Relaxed point defects in Ti3MoC3 (Cmcm)

Each is one defect in a periodic cell, named by the atoms that it adds and removes. Nearby atoms may have rearranged, and its site needn't be the most stable one. Unless it was free, the lattice is the bulk crystal's, which may come from another functional.

Si in place of one C atom (C35Mo12SiTi36), relaxed in PBEsol:
84
Lattice="0 8.3848 4.2919 -8.5619 0 4.2919 4.281 -4.1924 8.5837" pbc="T T T"
Ti -0.007 0.982 1.074
Ti 0 -1.008 3.22
Ti -2.055 1.067 3.214
C 0.001 1.106 3.213
C -2.13 3.145 3.215
Mo 0.004 3.255 3.185
Ti -2.052 -1.07 5.36
C 0.003 -1.102 5.362
Ti 2.059 -1.064 5.369
Mo -4.25 0.893 5.362
C -6.397 0.979 5.367
C -2.139 1.033 5.353
Ti 0.001 1 5.357
Ti -6.3 2.937 5.368
C -4.252 3.051 5.365
Ti -2.198 3.108 5.358
Mo 0 5.141 5.379
Ti -4.139 5.181 5.369
C -2.094 5.223 5.366
Ti -2.054 7.322 5.366
C 0.001 7.275 5.368
Ti 2.22 -3.116 7.514
C -6.41 -1.047 7.52
C -2.148 -1.037 7.505
Ti -0.002 -1.002 7.502
C 2.145 -1.04 7.507
Mo -4.276 -0.935 7.507
Ti -6.502 1.051 7.526
Ti -2.059 1.07 7.491
C -0.007 1.105 7.496
Ti 2.042 1.072 7.494
C -6.424 3.132 7.527
C -2.124 3.148 7.506
Ti -4.271 3.186 7.513
C 2.127 3.154 7.51
Mo 0.002 3.25 7.522
C -4.262 5.292 7.531
Ti -2.2 5.259 7.522
C -6.406 7.348 7.522
C -2.143 7.341 7.507
Mo -4.274 7.433 7.509
Ti -6.316 5.257 7.677
Ti -2.061 -1.054 9.643
C -0.008 -1.099 9.648
Mo -4.292 0.949 9.642
Ti -0.009 1.007 9.634
C -2.152 1.052 9.61
Ti -2.221 3.142 9.643
Mo 0.01 -3.232 9.654
C 2.129 -3.15 9.655
C -2.145 -3.099 9.657
Ti 2.037 -1.075 9.653
C -6.417 1.042 9.656
C 2.07 1.058 9.651
Ti -6.335 3.116 9.669
C -4.279 3.087 9.663
Ti 2.19 3.154 9.661
Mo 0.001 5.141 9.657
C -6.414 5.225 9.705
Ti -4.258 5.194 9.678
C -2.125 5.239 9.662
C 2.126 5.249 9.667
Ti -6.501 7.303 9.676
Ti -2.047 1.078 11.639
C -4.287 -3.078 11.811
Ti -2.228 -3.126 11.799
C -2.149 -1.05 11.789
Ti 0.004 -1.001 11.8
Mo -4.284 -0.919 11.827
C 0.004 1.106 11.789
Ti 2.059 1.07 11.803
Ti -4.282 3.187 11.816
C -2.128 3.166 11.792
Mo -0.002 3.249 11.815
C 2.126 3.156 11.809
Ti -6.338 5.262 11.819
C -4.281 5.301 11.809
Ti -2.222 5.275 11.797
Mo -4.486 0.964 13.94
Ti -2.227 3.286 13.949
Si -2.195 1.009 13.952
C -4.312 3.125 13.952
Ti -4.302 5.216 13.953
Ti -4.282 3.184 16.089
